Relaxed crystal structures

Zr2TaB6 (P6/mmm), relaxed in r2SCAN:
{"group": "P6/mmm", "cell": {"a": 3.139, "c": 10.397}, "sites": [["Ta", "1a", 0, 0, 0], ["Zr", "2e", 0, 0, 0.3277], ["B", "4h", "1/3", "2/3", 0.1577], ["B", "2d", "1/3", "2/3", 0.5]]}

ZrTaB4 (Immm), relaxed in r2SCAN:
{"group": "Immm", "cell": {"a": 3.13, "b": 5.411, "c": 6.832}, "sites": [["Ta", "2a", 0, 0, 0], ["Zr", "2c", 0.5, 0.5, 0], ["B", "8l", 0, 0.3336, 0.2509]]}

ZrTaB4 (R-3m), relaxed in r2SCAN:
{"group": "R-3m", "cell": {"a": 3.103, "c": 43.225}, "sites": [["Zr", "6c", 0, 0, 0.0414], ["Ta", "6c", 0, 0, 0.1212], ["B", "6c", 0, 0, 0.1734], ["B", "6c", 0, 0, 0.2503], ["B", "6c", 0, 0, 0.3334], ["B", "6c", 0, 0, 0.417]]}

ZrTaB4 (P6/mmm), no spin, relaxed in r2SCAN:
{"group": "P6/mmm", "cell": {"a": 3.132, "c": 13.651}, "sites": [["Zr", "2e", 0, 0, 0.1313], ["Ta", "2e", 0, 0, 0.3825], ["B", "2c", "1/3", "2/3", 0], ["B", "4h", "1/3", "2/3", 0.2606], ["B", "2d", "1/3", "2/3", 0.5]]}
